Relaxed structures from a DFT study of Ta on Co's site at the basal ⟨a⟩ edge dislocation in Co (P63/mmc)

They can include metastable forms and reference structures, such as a clean host or a free molecule. Learned potentials proposed many of the starting structures, and made any amorphous part.

The defect in the dipole's cell (Co743Ta, net moment 1229.9 μB), relaxed in RPBE with the first 506 atoms held:
744
Lattice="39.1538 0 0 0.0682 24.4975 2.1788 0 0 8.7151" pbc="T T T"
Co 9.427 5.296 0.511
Co 12.111 5.293 0.528
Co 4.012 5.225 0.642
Co 6.728 5.303 0.561
Co 14.832 5.261 0.603
Co 38.115 0.956 0.746
Co 1.569 1.085 0.725
Co 17.309 1.12 0.718
Co 4.181 1.202 0.7
Co 14.694 1.227 0.691
Co 6.795 1.272 0.68
Co 9.428 1.291 0.673
Co 12.07 1.279 0.676
Co 25.227 4.828 0.71
Co 27.77 4.785 0.712
Co 30.311 4.782 0.713
Co 32.853 4.818 0.712
Co 22.678 4.904 0.705
Co 35.397 4.888 0.71
Co 20.113 5.01 0.694
Co 37.952 4.985 0.704
Co 1.378 5.101 0.686
Co 17.511 5.135 0.667
Co 35.516 0.841 0.763
Co 5.88 9.446 0.857
Co 10.704 9.447 0.927
Co 8.297 9.457 0.914
Co 13.114 9.45 0.887
Co 8.098 3.301 1.234
Co 10.758 3.294 1.22
Co 2.815 3.167 1.345
Co 16.056 3.208 1.316
Co 5.452 3.277 1.287
Co 13.414 3.287 1.257
Co 34.178 2.823 1.438
Co 36.756 2.914 1.421
Co 0.197 3.033 1.391
Co 18.688 3.068 1.37
Co 26.546 6.84 1.409
Co 29.05 6.818 1.407
Co 31.555 6.834 1.409
Co 24.046 6.899 1.417
Co 34.058 6.886 1.416
Co 21.556 6.989 1.432
Co 36.555 6.968 1.428
Co 39.034 7.077 1.449
Co 33.972 10.98 1.388
Co 36.426 11.074 1.426
Co 36.335 15.195 1.408
Co 19.091 7.109 1.463
Co 2.326 7.209 1.496
Co 16.668 7.256 1.538
Co 19.27 11.233 1.478
Co 38.873 11.199 1.466
Co 2.159 11.333 1.507
Co 16.831 11.371 1.524
Co 38.774 15.333 1.453
Co 2.073 15.455 1.482
Co 4.541 15.55 1.504
Co 16.923 15.485 1.489
Co 7.018 15.61 1.521
Co 9.498 15.634 1.53
Co 11.977 15.621 1.527
Co 14.454 15.571 1.511
Co 4.726 7.351 1.606
Co 4.603 11.448 1.552
Co 7.053 11.51 1.598
Co 9.497 11.519 1.625
Co 11.937 11.513 1.614
Co 14.385 11.471 1.573
Co 7.105 7.394 1.748
Co 14.284 7.38 1.679
Co 9.499 7.357 1.81
Co 11.901 7.366 1.789
Co 8.084 5.301 2.708
Co 10.768 5.293 2.689
Co 13.466 5.29 2.739
Co 2.685 5.163 2.847
Co 16.184 5.202 2.819
Co 5.364 5.279 2.782
Co 24.104 8.946 2.848
Co 26.58 8.887 2.831
Co 29.059 8.865 2.824
Co 31.539 8.88 2.83
Co 34.017 8.931 2.846
Co 36.408 13.135 2.837
Co 36.248 17.255 2.838
Co 36.815 0.895 2.934
Co 0.264 1.021 2.915
Co 2.875 1.147 2.892
Co 5.487 1.244 2.867
Co 16.001 1.18 2.883
Co 8.109 1.286 2.854
Co 10.75 1.288 2.852
Co 13.384 1.26 2.861
Co 26.499 4.802 2.89
Co 29.041 4.779 2.891
Co 31.582 4.795 2.891
Co 34.124 4.849 2.89
Co 23.953 4.862 2.887
Co 36.673 4.933 2.886
Co 0.084 5.042 2.875
Co 21.398 4.954 2.88
Co 18.818 5.07 2.862
Co 21.639 9.041 2.872
Co 36.488 9.019 2.867
Co 38.945 9.135 2.894
Co 19.189 9.169 2.905
Co 2.234 9.27 2.934
Co 38.848 13.268 2.879
Co 2.138 13.397 2.919
Co 16.854 13.429 2.932
Co 38.682 17.392 2.898
Co 2 17.507 2.923
Co 4.494 17.596 2.936
Co 14.507 17.618 2.94
Co 6.996 17.656 2.944
Co 9.501 17.681 2.947
Co 12.005 17.668 2.946
Co 1.774 21.559 2.94
Co 4.356 21.657 2.92
Co 6.929 21.723 2.91
Co 12.077 21.736 2.91
Co 14.652 21.68 2.919
Co 9.502 21.751 2.907
Co 16.754 9.315 2.956
Co 4.665 9.403 2.997
Co 14.325 9.43 3.032
Co 4.591 13.5 2.958
Co 14.402 13.522 2.971
Co 7.047 13.562 2.987
Co 9.499 13.581 2.998
Co 11.949 13.57 2.994
Co 38.328 21.434 2.974
Co 9.501 9.449 3.107
Co 7.091 9.462 3.068
Co 11.908 9.45 3.091
Co 6.774 3.299 3.437
Co 9.428 3.297 3.399
Co 12.088 3.293 3.412
Co 1.503 3.099 3.549
Co 17.375 3.14 3.523
Co 4.133 3.23 3.496
Co 14.736 3.26 3.465
Co 32.892 2.789 3.622
Co 35.466 2.864 3.609
Co 19.995 3.001 3.57
Co 38.051 2.971 3.586
Co 27.798 6.824 3.586
Co 30.302 6.821 3.586
Co 22.799 6.94 3.602
Co 25.295 6.865 3.591
Co 32.807 6.855 3.591
Co 35.308 6.923 3.6
Co 20.319 7.046 3.622
Co 37.798 7.02 3.615
Co 1.109 7.141 3.646
Co 32.744 10.949 3.552
Co 35.2 11.022 3.585
Co 37.65 11.134 3.625
Co 37.553 15.265 3.612
Co 0.845 15.397 3.647
Co 3.142 19.59 3.646
Co 15.861 19.616 3.647
Co 5.689 19.667 3.643
Co 8.231 19.712 3.642
Co 10.772 19.718 3.642
Co 13.314 19.685 3.644
Co 36.955 23.383 3.635
Co 0.411 23.512 3.613
Co 3.012 23.633 3.595
Co 5.606 23.722 3.579
Co 13.402 23.739 3.573
Co 15.998 23.662 3.589
Co 8.2 23.768 3.565
Co 10.802 23.773 3.561
Co 17.873 7.18 3.671
Co 3.531 7.281 3.721
Co 0.939 11.266 3.665
Co 18.051 11.304 3.68
Co 3.38 11.396 3.708
Co 15.61 11.429 3.727
Co 3.305 15.506 3.672
Co 15.69 15.533 3.68
Co 5.779 15.585 3.692
Co 8.258 15.627 3.706
Co 10.738 15.632 3.709
Co 13.216 15.601 3.699
Co 37.147 19.369 3.677
Co 0.583 19.487 3.654
Co 15.473 7.331 3.782
Co 5.828 11.487 3.755
Co 8.277 11.519 3.794
Co 10.717 11.517 3.803
Co 13.16 11.499 3.775
Co 5.916 7.396 3.861
Co 13.095 7.382 3.925
Co 8.299 7.373 3.97
Co 10.701 7.354 3.988
Co 6.728 5.302 4.919
Co 9.427 5.296 4.868
Co 12.111 5.294 4.886
Co 14.694 1.227 5.049
Co 6.795 1.272 5.037
Co 9.428 1.291 5.031
Co 12.07 1.279 5.034
Co 1.378 5.101 5.043
Co 17.511 5.135 5.024
Co 4.011 5.226 4.999
Co 14.831 5.261 4.96
Co 25.342 8.911 5.017
Co 27.82 8.871 5.004
Co 30.299 8.868 5.004
Co 32.779 8.901 5.016
Co 22.87 8.989 5.038
Co 35.254 8.971 5.035
Co 35.186 13.076 4.993
Co 37.628 13.2 5.037
Co 35.516 0.841 5.121
Co 38.115 0.956 5.104
Co 1.569 1.085 5.083
Co 17.309 1.12 5.075
Co 4.181 1.202 5.058
Co 25.227 4.828 5.067
Co 27.77 4.785 5.07
Co 30.311 4.782 5.07
Co 32.853 4.818 5.07
Co 22.678 4.904 5.063
Co 35.397 4.888 5.068
Co 20.113 5.01 5.052
Co 37.952 4.985 5.061
Co 20.412 9.102 5.065
Co 37.719 9.074 5.058
Co 1.014 9.201 5.09
Co 17.97 9.241 5.106
Co 3.45 9.34 5.14
Co 0.915 13.334 5.078
Co 18.077 13.368 5.088
Co 3.363 13.453 5.117
Co 15.628 13.481 5.131
Co 37.459 17.326 5.054
Co 0.76 17.452 5.092
Co 3.245 17.555 5.109
Co 5.744 17.63 5.119
Co 13.257 17.647 5.123
Co 15.755 17.58 5.113
Co 8.248 17.673 5.125
Co 10.753 17.679 5.126
Co 0.477 21.499 5.134
Co 3.067 21.612 5.108
Co 15.941 21.639 5.106
Co 5.642 21.695 5.093
Co 8.215 21.742 5.087
Co 10.789 21.749 5.087
Co 13.364 21.713 5.092
Co 5.88 9.446 5.214
Co 15.539 9.382 5.171
Co 13.114 9.45 5.245
Co 5.819 13.536 5.153
Co 8.274 13.576 5.174
Co 10.724 13.579 5.176
Co 13.175 13.552 5.164
Co 37.018 21.367 5.176
Co 10.704 9.447 5.285
Co 8.297 9.457 5.272
Co 5.452 3.278 5.645
Co 8.099 3.301 5.591
Co 10.759 3.294 5.577
Co 13.414 3.287 5.615
Co 0.197 3.033 5.748
Co 18.688 3.068 5.727
Co 2.815 3.167 5.703
Co 16.056 3.208 5.674
Co 33.972 10.98 5.746
Co 6.902 23.75 5.75
Co 9.5 23.775 5.739
Co 12.103 23.761 5.744
Co 34.178 2.823 5.795
Co 36.756 2.914 5.778
Co 26.546 6.84 5.767
Co 29.05 6.818 5.765
Co 31.555 6.834 5.767
Co 24.046 6.899 5.774
Co 34.058 6.886 5.774
Co 21.556 6.989 5.789
Co 36.555 6.968 5.786
Co 19.091 7.109 5.82
Co 39.034 7.077 5.806
Co 36.426 11.074 5.784
Co 19.27 11.233 5.835
Co 38.873 11.199 5.823
Co 36.335 15.195 5.766
Co 38.774 15.333 5.81
Co 2.073 15.455 5.839
Co 16.923 15.485 5.847
Co 38.447 19.429 5.842
Co 1.865 19.542 5.828
Co 4.416 19.633 5.823
Co 6.96 19.694 5.821
Co 9.501 19.72 5.82
Co 12.043 19.706 5.822
Co 14.587 19.655 5.824
Co 35.649 23.324 5.827
Co 38.261 23.447 5.803
Co 1.712 23.575 5.783
Co 17.298 23.608 5.777
Co 4.309 23.683 5.766
Co 14.7 23.706 5.76
Co 2.326 7.209 5.854
Co 16.668 7.256 5.895
Co 2.159 11.333 5.865
Co 4.603 11.448 5.91
Co 16.831 11.371 5.882
Co 14.385 11.471 5.93
Co 4.541 15.55 5.861
Co 7.018 15.61 5.879
Co 9.498 15.634 5.888
Co 11.977 15.621 5.884
Co 14.454 15.571 5.869
Co 4.726 7.352 5.964
Co 14.284 7.38 6.036
Co 7.053 11.51 5.956
Co 9.497 11.519 5.982
Co 11.937 11.513 5.972
Co 7.105 7.393 6.106
Co 11.901 7.366 6.147
Co 9.498 7.357 6.167
Co 10.768 5.293 7.047
Co 5.364 5.28 7.14
Co 8.084 5.301 7.065
Co 13.467 5.29 7.097
Co 2.875 1.147 7.249
Co 5.487 1.244 7.225
Co 16.001 1.18 7.24
Co 8.109 1.286 7.211
Co 10.75 1.288 7.21
Co 13.385 1.26 7.218
Co 26.499 4.802 7.247
Co 29.041 4.779 7.249
Co 31.582 4.795 7.249
Co 34.124 4.849 7.248
Co 23.953 4.862 7.244
Co 36.673 4.933 7.244
Co 0.084 5.042 7.233
Co 21.398 4.954 7.237
Co 18.818 5.07 7.22
Co 2.685 5.163 7.205
Co 16.184 5.202 7.176
Co 24.104 8.946 7.205
Co 26.58 8.887 7.188
Co 29.059 8.865 7.181
Co 31.539 8.88 7.188
Co 34.017 8.931 7.204
Co 21.639 9.041 7.229
Co 36.488 9.019 7.225
Co 36.408 13.135 7.194
Co 38.848 13.268 7.237
Co 36.248 17.255 7.195
Co 36.815 0.895 7.292
Co 0.264 1.021 7.273
Co 38.945 9.135 7.252
Co 19.189 9.169 7.262
Co 2.234 9.27 7.291
Co 16.754 9.314 7.314
Co 2.138 13.397 7.276
Co 16.854 13.429 7.289
Co 4.591 13.5 7.315
Co 14.402 13.522 7.328
Co 7.047 13.562 7.345
Co 38.682 17.392 7.256
Co 2 17.507 7.28
Co 4.494 17.596 7.293
Co 14.507 17.618 7.297
Co 6.996 17.656 7.302
Co 9.501 17.681 7.305
Co 12.005 17.668 7.304
Co 38.328 21.434 7.332
Co 1.774 21.558 7.298
Co 4.356 21.658 7.278
Co 6.929 21.723 7.268
Co 12.077 21.736 7.267
Co 14.652 21.68 7.276
Co 9.502 21.751 7.265
Co 4.665 9.403 7.354
Co 14.325 9.43 7.389
Co 7.091 9.461 7.426
Co 11.908 9.45 7.449
Co 9.499 13.581 7.356
Co 11.949 13.57 7.351
Co 9.501 9.449 7.464
Co 6.773 3.299 7.794
Co 9.428 3.296 7.756
Co 12.088 3.293 7.769
Co 14.736 3.26 7.823
Co 19.995 3.001 7.927
Co 38.051 2.971 7.944
Co 1.503 3.099 7.906
Co 17.375 3.14 7.881
Co 4.133 3.23 7.853
Co 27.798 6.824 7.944
Co 30.302 6.821 7.944
Co 25.295 6.865 7.948
Co 32.807 6.855 7.948
Co 32.744 10.949 7.909
Co 35.2 11.022 7.943
Co 5.605 23.722 7.937
Co 13.402 23.739 7.93
Co 15.998 23.662 7.947
Co 8.2 23.768 7.922
Co 10.802 23.773 7.919
Co 32.892 2.789 7.979
Co 35.466 2.864 7.967
Co 22.799 6.94 7.959
Co 35.308 6.923 7.958
Co 20.319 7.046 7.98
Co 37.798 7.02 7.973
Co 1.109 7.141 8.003
Co 17.873 7.18 8.028
Co 37.65 11.134 7.982
Co 0.939 11.266 8.022
Co 18.051 11.304 8.037
Co 37.553 15.265 7.969
Co 0.845 15.397 8.005
Co 3.305 15.506 8.03
Co 15.69 15.532 8.037
Co 5.779 15.585 8.049
Co 37.147 19.368 8.035
Co 0.583 19.487 8.012
Co 3.142 19.59 8.003
Co 15.861 19.616 8.005
Co 5.689 19.667 8
Co 8.231 19.712 7.999
Co 10.772 19.718 8
Co 13.314 19.685 8.001
Co 36.955 23.383 7.993
Co 0.411 23.512 7.971
Co 3.012 23.633 7.953
Co 3.531 7.281 8.078
Co 15.473 7.33 8.139
Co 3.38 11.396 8.066
Co 15.61 11.429 8.085
Co 5.828 11.487 8.112
Co 13.16 11.5 8.132
Co 8.258 15.627 8.063
Co 10.738 15.632 8.067
Co 13.216 15.601 8.056
Co 5.916 7.397 8.218
Co 8.276 11.519 8.152
Co 10.717 11.517 8.16
Co 8.298 7.372 8.327
Co 10.701 7.354 8.346
Co 13.095 7.382 8.282
Co 35.186 13.076 9.35
Co 25.342 8.911 9.374
Co 27.82 8.871 9.362
Co 30.299 8.868 9.361
Co 32.779 8.901 9.373
Co 22.87 8.989 9.395
Co 35.254 8.971 9.392
Co 20.412 9.102 9.423
Co 37.719 9.074 9.416
Co 1.014 9.201 9.448
Co 37.628 13.2 9.395
Co 0.915 13.334 9.435
Co 18.077 13.368 9.446
Co 37.459 17.326 9.411
Co 0.76 17.452 9.449
Co 5.642 21.695 9.45
Co 8.215 21.742 9.444
Co 10.789 21.749 9.444
Co 13.364 21.713 9.449
Co 17.97 9.241 9.464
Co 3.45 9.34 9.498
Co 15.539 9.382 9.529
Co 3.363 13.453 9.475
Co 5.819 13.536 9.511
Co 15.628 13.481 9.489
Co 8.274 13.576 9.531
Co 10.724 13.579 9.534
Co 13.175 13.551 9.521
Co 3.245 17.555 9.466
Co 5.744 17.63 9.477
Co 13.257 17.647 9.48
Co 15.755 17.58 9.471
Co 8.248 17.673 9.482
Co 10.753 17.679 9.484
Co 37.018 21.367 9.533
Co 0.477 21.499 9.492
Co 3.066 21.612 9.465
Co 15.941 21.639 9.463
Co 1.712 23.575 10.14
Co 17.298 23.608 10.134
Co 4.309 23.683 10.124
Co 6.902 23.75 10.108
Co 14.7 23.706 10.117
Co 9.5 23.776 10.097
Co 12.103 23.761 10.102
Co 38.447 19.429 10.2
Co 1.865 19.542 10.185
Co 4.416 19.632 10.18
Co 6.96 19.694 10.178
Co 9.501 19.72 10.178
Co 12.043 19.706 10.179
Co 14.587 19.655 10.181
Co 35.649 23.324 10.184
Co 38.261 23.447 10.16
Co 19.92 0.992 0.74
Co 27.724 0.726 0.791
Co 30.332 0.734 0.79
Co 25.125 0.771 0.775
Co 32.926 0.766 0.778
Co 22.524 0.872 0.757
Co 33.906 15.072 1.342
Co 29.03 2.748 1.446
Co 23.881 2.838 1.431
Co 26.456 2.772 1.443
Co 31.606 2.768 1.446
Co 21.294 2.942 1.408
Co 26.615 10.931 1.364
Co 29.067 10.913 1.358
Co 31.517 10.928 1.364
Co 24.16 10.991 1.394
Co 21.71 11.099 1.436
Co 24.249 15.096 1.35
Co 21.818 15.225 1.419
Co 19.378 15.365 1.46
Co 26.702 17.018 2.567
Co 31.478 17.108 2.589
Co 29.078 17.16 2.558
Co 29.074 12.973 2.73
Co 31.514 12.981 2.749
Co 33.855 17.122 2.716
Co 24.327 17.157 2.737
Co 24.176 13.042 2.796
Co 26.631 12.973 2.753
Co 33.963 13.029 2.791
Co 21.736 13.165 2.844
Co 21.92 17.287 2.85
Co 23.827 0.82 2.949
Co 34.22 0.797 2.95
Co 21.227 0.924 2.929
Co 18.616 1.056 2.908
Co 19.298 13.302 2.888
Co 19.478 17.423 2.902
Co 17.001 17.533 2.926
Co 17.229 21.589 2.935
Co 26.423 0.743 2.963
Co 29.028 0.731 2.975
Co 31.627 0.74 2.966
Co 22.433 21.341 3.008
Co 25.029 21.281 3.04
Co 35.706 21.302 3.021
Co 19.822 21.47 2.963
Co 30.431 21.21 3.119
Co 33.071 21.21 3.077
Co 27.81 21.251 3.102
Co 27.877 15.029 3.442
Co 30.279 15.043 3.437
Co 27.842 10.918 3.538
Co 30.292 10.917 3.538
Co 25.459 15.026 3.483
Co 32.693 15.04 3.485
Co 25.17 2.802 3.618
Co 27.743 2.756 3.625
Co 30.32 2.755 3.626
Co 22.589 2.887 3.599
Co 22.934 11.04 3.592
Co 25.387 10.956 3.555
Co 20.49 11.166 3.635
Co 35.12 15.127 3.556
Co 23.037 15.158 3.565
Co 20.602 15.298 3.62
Co 21.203 23.42 3.627
Co 18.597 23.548 3.606
Co 18.154 15.428 3.654
Co 34.503 19.246 3.73
Co 23.582 19.274 3.712
Co 20.987 19.4 3.67
Co 18.41 19.518 3.653
Co 26.446 23.209 3.678
Co 29.106 23.229 3.689
Co 31.734 23.226 3.678
Co 23.81 23.315 3.661
Co 34.346 23.277 3.66
Ta 26.368 19.22 3.781
Co 31.786 19.194 3.81
Co 29.163 19.207 3.852
Co 27.89 17.105 4.75
Co 30.287 17.13 4.741
Co 32.67 17.096 4.823
Co 27.852 12.969 4.917
Co 30.292 12.975 4.913
Co 32.738 12.998 4.948
Co 25.482 17.018 4.859
Co 25.405 12.998 4.954
Co 22.953 13.093 4.996
Co 20.517 13.233 5.045
Co 23.116 17.22 4.981
Co 35.048 17.183 4.964
Co 30.329 0.728 5.149
Co 25.128 0.773 5.137
Co 32.925 0.764 5.136
Co 22.527 0.864 5.115
Co 19.921 0.99 5.097
Co 20.699 17.357 5.061
Co 18.241 17.482 5.095
Co 18.525 21.531 5.126
Co 27.722 0.729 5.152
Co 23.797 21.247 5.219
Co 34.388 21.244 5.227
Co 21.134 21.401 5.163
Co 26.426 21.238 5.33
Co 29.071 21.199 5.306
Co 31.746 21.198 5.281
Co 26.673 15.024 5.642
Co 29.08 15.041 5.61
Co 31.485 15.034 5.637
Co 26.615 10.932 5.723
Co 29.067 10.913 5.715
Co 31.517 10.928 5.721
Co 24.237 15.065 5.712
Co 33.906 15.071 5.7
Co 29.031 2.747 5.804
Co 23.881 2.838 5.788
Co 26.456 2.774 5.801
Co 31.606 2.767 5.803
Co 21.295 2.94 5.764
Co 24.159 10.992 5.752
Co 21.71 11.099 5.793
Co 21.817 15.228 5.775
Co 19.378 15.365 5.817
Co 19.698 19.46 5.838
Co 17.134 19.57 5.828
Co 33.04 23.241 5.849
Co 22.516 23.345 5.816
Co 25.125 23.261 5.848
Co 19.901 23.482 5.794
Co 33.141 19.204 5.95
Co 22.3 19.337 5.869
Co 35.835 19.306 5.877
Co 27.777 23.224 5.86
Co 30.415 23.207 5.859
Co 24.98 19.18 5.995
Co 30.443 19.197 6.02
Co 27.797 19.194 6.068
Co 26.684 17.127 6.941
Co 29.088 17.133 6.905
Co 31.482 17.111 6.949
Co 26.629 12.978 7.112
Co 29.072 12.973 7.089
Co 31.513 12.981 7.106
Co 33.963 13.03 7.149
Co 24.297 17.108 7.094
Co 33.858 17.12 7.074
Co 24.178 13.039 7.157
Co 21.736 13.161 7.2
Co 19.298 13.301 7.245
Co 21.911 17.287 7.21
Co 26.425 0.747 7.321
Co 29.028 0.725 7.332
Co 31.63 0.742 7.321
Co 23.825 0.816 7.304
Co 34.221 0.797 7.307
Co 21.223 0.927 7.284
Co 18.614 1.057 7.265
Co 19.474 17.423 7.261
Co 17 17.534 7.284
Co 19.822 21.47 7.319
Co 17.229 21.589 7.292
Co 33.071 21.21 7.433
Co 22.444 21.334 7.361
Co 35.706 21.301 7.378
Co 25.09 21.207 7.455
Co 27.758 21.204 7.506
Co 30.424 21.204 7.475
Co 25.461 15.045 7.844
Co 27.875 15.036 7.791
Co 30.28 15.041 7.797
Co 32.693 15.04 7.843
Co 27.842 10.917 7.895
Co 30.291 10.918 7.895
Co 25.388 10.955 7.913
Co 23.028 15.144 7.929
Co 35.121 15.127 7.914
Co 25.169 2.801 7.975
Co 27.744 2.755 7.982
Co 30.319 2.754 7.982
Co 22.589 2.887 7.956
Co 22.933 11.042 7.951
Co 20.489 11.165 7.993
Co 20.598 15.296 7.978
Co 18.153 15.428 8.012
Co 20.986 19.402 8.027
Co 18.411 19.518 8.01
Co 26.446 23.214 8.029
Co 29.095 23.213 8.037
Co 31.731 23.222 8.034
Co 23.821 23.298 8.008
Co 34.345 23.277 8.018
Co 21.206 23.416 7.983
Co 18.597 23.548 7.963
Co 34.5 19.246 8.087
Co 23.603 19.262 8.063
Co 26.397 19.206 8.169
Co 29.12 19.199 8.198
Co 31.79 19.196 8.168
Co 27.882 17.12 9.084
Co 30.282 17.13 9.1
Co 25.503 17.106 9.18
Co 32.669 17.098 9.181
Co 25.399 13 9.31
Co 27.856 12.97 9.272
Co 30.293 12.977 9.272
Co 32.738 12.998 9.305
Co 23.12 17.211 9.341
Co 35.048 17.183 9.322
Co 22.955 13.097 9.359
Co 20.518 13.232 9.402
Co 20.702 17.359 9.419
Co 18.241 17.482 9.453
Co 21.125 21.406 9.517
Co 18.523 21.532 9.483
Co 31.752 21.203 9.636
Co 34.389 21.245 9.584
Co 23.743 21.276 9.566
Co 26.424 21.176 9.688
Co 29.107 21.205 9.66
Co 26.669 15.004 9.978
Co 29.076 15.05 9.971
Co 31.485 15.034 9.993
Co 24.92 19.216 10.226
Co 22.288 19.339 10.221
Co 35.835 19.306 10.235
Co 19.696 19.461 10.196
Co 17.134 19.57 10.186
Co 27.768 23.214 10.205
Co 30.415 23.214 10.218
Co 33.04 23.243 10.207
Co 25.133 23.259 10.188
Co 22.513 23.356 10.177
Co 19.9 23.484 10.152
Co 27.823 19.187 10.323
Co 33.142 19.206 10.309
Co 30.449 19.204 10.37
